Relaxed structures from a DFT study of gaseous Ge(OMe)3; name: trimethoxogermanium

They can include metastable forms and fragments. An ion may have rearranged or come apart. Learned potentials proposed many of the starting structures.

The neutral form of Ge(OMe)3 (3 C, 1 Ge, 9 H and 3 O atoms, doublet), relaxed in ωB97X-D3(BJ):
16
pbc="F F F"
Ge 0.526 -0.41 0.284
C 0.004 1.588 2.146
O 0.572 1.265 0.883
H 0.579 1.143 2.977
H 0.034 2.683 2.255
H -1.043 1.251 2.22
C -1.643 -2.108 -0.099
O -1.1 -1.029 0.653
H -1.62 -1.901 -1.182
H -2.689 -2.241 0.215
H -1.102 -3.051 0.092
C 1.534 0.601 -2.102
O 0.631 -0.311 -1.489
H 1.345 0.58 -3.187
H 2.586 0.312 -1.93
H 1.386 1.63 -1.735

The cation of Ge(OMe)3 (3 C, 1 Ge, 9 H and 3 O atoms, charge +1, singlet), relaxed in ωB97X-D3(BJ):
16
pbc="F F F"
Ge 0.001 -0.001 0.001
C 1.263 2.231 1.101
O 0.062 1.418 0.919
H 1.156 3.133 0.484
H 1.295 2.499 2.165
H 2.17 1.678 0.821
C 1.455 -1.797 -1.565
O 1.399 -0.585 -0.749
H 1.717 -1.491 -2.586
H 2.246 -2.428 -1.14
H 0.495 -2.332 -1.56
C -2.719 -0.432 0.461
O -1.457 -0.844 -0.154
H -3.041 -1.255 1.112
H -2.601 0.493 1.042
H -3.439 -0.284 -0.353

The anion of Ge(OMe)3 (3 C, 1 Ge, 9 H and 3 O atoms, charge -1, singlet), relaxed in ωB97X-D3(BJ):
16
pbc="F F F"
Ge 0.004 -1.063 1.284
C 0.922 1.568 0.712
O 0.459 0.708 1.711
H 0.24 1.61 -0.162
H 1.013 2.599 1.116
H 1.921 1.271 0.331
C 1.402 -1.308 -1.232
O 1.432 -1.478 0.153
H 1.245 -0.254 -1.538
H 2.371 -1.641 -1.662
H 0.598 -1.895 -1.719
C -2.344 -0.009 0.213
O -1.157 -0.638 -0.151
H -2.81 -0.452 1.123
H -2.206 1.073 0.428
H -3.089 -0.092 -0.606
